Relaxed structures: Fm-3m Ir(111) on P63mc InN(0001)B

7 cells of Ir(111) on 4 of InN(0001)B, with [12-3] along [11-20]; the film is strained by −1.2% and −1.2% in the plane and +0.8% along its normal. The learned potential PET-MAD placed the film on the substrate, for up to three pairs of terminations. DFT then relaxed up to 6 Å on each side of the interface, with the rest of the substrate held and the rest of the film rigid, and the same atoms of each slab alone.

The interface (In32Ir42N32), relaxed in r2SCAN+rVV10:
106
Lattice="7.0808 0 0 3.5404 6.1322 0 0 0 50.4" pbc="T T F"
N 1.773 3.069 7.683
In 3.386 2.135 8.835
In 7.241 2.138 8.834
In 8.854 4.931 8.833
N 5.313 1.023 9.31
In 5.312 5.112 9.47
N 1.772 1.009 9.784
N 3.554 4.098 9.784
N 7.07 4.101 9.782
In 5.312 1.023 11.635
In 1.77 1.05 11.934
In 3.516 4.074 11.933
In 7.105 4.076 11.931
N 3.585 2.019 12.521
N 7.036 2.022 12.522
N 5.311 5.111 12.544
N 8.85 5.161 12.522
In 3.54 2.044 14.699
In 7.081 2.044 14.699
In 5.311 5.11 14.699
In 8.851 5.11 14.699
N 1.77 1.022 15.393
N 5.311 1.022 15.393
N 3.54 4.088 15.393
N 7.081 4.088 15.393
In 1.77 1.022 17.56
In 5.311 1.022 17.56
In 3.54 4.088 17.56
In 7.081 4.088 17.56
N 3.54 2.044 18.254
N 7.081 2.044 18.254
N 5.311 5.11 18.254
N 8.851 5.11 18.254
In 3.54 2.044 20.422
In 7.081 2.044 20.422
In 5.311 5.11 20.422
In 8.851 5.11 20.422
N 1.77 1.022 21.116
N 5.311 1.022 21.116
N 3.54 4.088 21.116
N 7.081 4.088 21.116
In 1.77 1.022 23.283
In 5.311 1.022 23.283
In 3.54 4.088 23.283
In 7.081 4.088 23.283
N 3.54 2.044 23.977
N 7.081 2.044 23.977
N 5.311 5.11 23.977
N 8.851 5.11 23.977
In 3.587 2.016 26.135
In 7.08 2.095 26.135
In 5.266 5.078 26.135
In 8.852 5.108 26.139
N 1.771 1.018 26.658
N 5.367 1.006 26.885
N 3.501 4.044 26.887
N 7.066 4.14 26.887
In 1.771 1.011 28.78
In 5.495 0.967 29.06
In 3.405 3.947 29.063
In 7.039 4.263 29.063
N 3.578 1.796 29.55
N 7.271 2.186 29.547
N 5.088 5.186 29.554
Ir 3.304 1.341 31.553
Ir 7.794 2.184 31.559
Ir 4.817 5.655 31.554
Ir 5.802 0.399 31.696
Ir 2.757 3.964 31.698
Ir 7.364 4.818 31.696
Ir 5.304 3.059 31.763
Ir 7.347 0.717 33.825
Ir 2.255 2.464 33.822
Ir 6.314 5.999 33.824
Ir 4.793 1.595 33.874
Ir 6.832 3.351 33.871
Ir 4.29 4.236 33.876
Ir 8.844 5.105 33.927
Ir 4.287 0.15 36.086
Ir 1.762 1.021 36.073
Ir 6.313 1.895 36.09
Ir 3.786 2.775 36.089
Ir 8.335 3.641 36.087
Ir 5.812 4.523 36.09
Ir 3.287 5.403 36.088
Ir 5.809 0.433 38.323
Ir 3.28 1.309 38.323
Ir 7.832 2.185 38.323
Ir 5.303 3.061 38.323
Ir 2.775 3.937 38.323
Ir 7.327 4.813 38.323
Ir 4.798 5.689 38.323
Ir 7.329 0.727 40.536
Ir 4.8 1.603 40.536
Ir 2.271 2.479 40.536
Ir 6.823 3.355 40.536
Ir 4.294 4.231 40.536
Ir 8.846 5.107 40.536
Ir 6.317 5.983 40.536
Ir 4.293 0.143 42.72
Ir 1.764 1.019 42.72
Ir 6.316 1.895 42.72
Ir 3.787 2.771 42.72
Ir 8.339 3.647 42.72
Ir 5.81 4.523 42.72
Ir 3.281 5.399 42.72

The strained slab of Fm-3m Ir(111) alone (Ir42), relaxed in r2SCAN+rVV10:
42
Lattice="7.0808 0 0 3.5404 6.1322 0 0 0 25.6" pbc="T T F"
Ir 5.809 0.427 7.282
Ir 3.281 1.303 7.282
Ir 7.832 2.179 7.282
Ir 5.304 3.055 7.282
Ir 2.775 3.931 7.282
Ir 7.327 4.807 7.282
Ir 4.798 5.683 7.281
Ir 7.328 0.72 9.465
Ir 4.799 1.596 9.465
Ir 2.27 2.472 9.464
Ir 6.822 3.348 9.465
Ir 4.294 4.224 9.465
Ir 8.845 5.1 9.465
Ir 6.317 5.976 9.465
Ir 4.288 0.137 11.684
Ir 1.759 1.013 11.684
Ir 6.311 1.889 11.684
Ir 3.782 2.765 11.684
Ir 8.334 3.641 11.684
Ir 5.805 4.517 11.684
Ir 3.276 5.393 11.684
Ir 5.809 0.428 13.923
Ir 3.28 1.304 13.923
Ir 7.832 2.18 13.923
Ir 5.303 3.056 13.923
Ir 2.774 3.932 13.923
Ir 7.326 4.808 13.923
Ir 4.797 5.684 13.923
Ir 7.328 0.721 16.136
Ir 4.799 1.597 16.136
Ir 2.271 2.473 16.136
Ir 6.823 3.349 16.136
Ir 4.294 4.225 16.136
Ir 8.846 5.101 16.136
Ir 6.317 5.978 16.136
Ir 4.292 0.138 18.319
Ir 1.764 1.014 18.319
Ir 6.315 1.89 18.319
Ir 3.787 2.766 18.319
Ir 8.338 3.642 18.319
Ir 5.81 4.518 18.319
Ir 3.281 5.394 18.319
